Relaxed crystal structures

Ti3WC4 (Cmmm), relaxed in r2SCAN:
{"group": "Cmmm", "cell": {"a": 8.632, "b": 6.138, "c": 3.058}, "sites": [["W", "2a", 0, 0, 0], ["Ti", "2b", 0.5, 0, 0], ["Ti", "4f", 0.25, 0.25, 0.5], ["C", "4g", 0.2488, 0, 0], ["C", "4j", 0, 0.2491, 0.5]]}

Ti3CrC4 (Cmmm), relaxed in r2SCAN:
{"group": "Cmmm", "cell": {"a": 8.512, "b": 6.026, "c": 3.049}, "sites": [["Cr", "2a", 0, 0, 0], ["Ti", "2b", 0.5, 0, 0], ["Ti", "4f", 0.25, 0.25, 0.5], ["C", "4g", 0.2483, 0, 0], ["C", "4j", 0, 0.2427, 0.5]]}

Ti5MnC6 (C2/m), relaxed in r2SCAN:
{"group": "C2/m", "cell": {"a": 5.261, "b": 9.11, "c": 5.259, "beta": 109.47}, "sites": [["Mn", "2b", 0, 0.5, 0], ["Ti", "2c", 0, 0, 0.5], ["Ti", "4h", 0, 0.6669, 0.5], ["Ti", "4g", 0, 0.1668, 0], ["C", "4i", 0.2533, 0, 0.2495], ["C", "8j", 0.247, 0.335, 0.2463]]}

Ti3CrC4 (I4/mmm), relaxed in r2SCAN:
{"group": "I4/mmm", "cell": {"a": 4.281, "c": 8.552}, "sites": [["Ti", "2a", 0, 0, 0], ["Ti", "4d", 0, 0.5, 0.25], ["Cr", "2b", 0, 0, 0.5], ["C", "4c", 0, 0.5, 0], ["C", "4e", 0, 0, 0.2494]]}

Ti3CrC4 (R-3m), relaxed in r2SCAN:
{"group": "R-3m", "cell": {"a": 3.031, "c": 29.448}, "sites": [["Cr", "3a", 0, 0, 0], ["Ti", "3b", 0, 0, 0.5], ["Ti", "6c", 0, 0, 0.2524], ["C", "6c", 0, 0, 0.3723], ["C", "6c", 0, 0, 0.124]]}

Hf2TiMoC4 (P2/m), relaxed in r2SCAN:
{"group": "P2/m", "cell": {"a": 5.498, "b": 3.169, "c": 5.486, "beta": 109.33}, "sites": [["Mo", "1a", 0, 0, 0], ["Ti", "1e", 0.5, 0.5, 0], ["Hf", "1f", 0, 0.5, 0.5], ["Hf", "1g", 0.5, 0, 0.5], ["C", "2m", 0.2543, 0, 0.763], ["C", "2n", 0.2458, 0.5, 0.2371]]}

Ti3CrC4 (C2/m), relaxed in r2SCAN:
{"group": "C2/m", "cell": {"a": 9.998, "b": 3.047, "c": 5.211, "beta": 99.86}, "sites": [["Cr", "2a", 0, 0, 0], ["Ti", "2d", 0, 0.5, 0.5], ["Ti", "4i", 0.2486, 0, 0.7505], ["C", "4i", 0.1237, 0, 0.3714], ["C", "4i", 0.3783, 0, 0.1208]]}

Ti4VCrC6 (P2/m), relaxed in r2SCAN:
{"group": "P2/m", "cell": {"a": 5.219, "b": 3.018, "c": 7.369, "beta": 90.05}, "sites": [["Cr", "1a", 0, 0, 0], ["V", "1e", 0.5, 0.5, 0], ["Ti", "2m", 0.6674, 0, 0.3288], ["Ti", "2n", 0.166, 0.5, 0.3284], ["C", "2m", 0.3336, 0, 0.1582], ["C", "2n", 0.831, 0.5, 0.1593], ["C", "1c", 0, 0, 0.5], ["C", "1h", 0.5, 0.5, 0.5]]}

Ti6VMnC8 (P2/m), relaxed in r2SCAN:
{"group": "P2/m", "cell": {"a": 5.248, "b": 3.031, "c": 9.989, "beta": 100.03}, "sites": [["Mn", "1a", 0, 0, 0], ["V", "1e", 0.5, 0.5, 0], ["C", "2m", 0.3721, 0, 0.1173], ["C", "2n", 0.8716, 0.5, 0.1164], ["Ti", "2m", 0.7502, 0, 0.2459], ["Ti", "2n", 0.2482, 0.5, 0.2443], ["C", "2m", 0.1236, 0, 0.3718], ["C", "2n", 0.6246, 0.5, 0.3722], ["Ti", "1g", 0.5, 0, 0.5], ["Ti", "1f", 0, 0.5, 0.5]]}

Ti2VCrSi8 (P3221), relaxed in r2SCAN:
{"group": "P3_221", "cell": {"a": 9.177, "c": 6.402}, "sites": [["Cr", "3b", 0.2451, 0, "1/6"], ["V", "3b", 0.7523, 0, "1/6"], ["Ti", "6c", 0.2517, 0.5029, 0.1694], ["Si", "6c", 0.0793, 0.1597, 0.1663], ["Si", "6c", 0.5803, 0.1599, 0.1637], ["Si", "6c", 0.0817, 0.6672, 0.1636], ["Si", "6c", 0.5852, 0.6651, 0.1754]]}
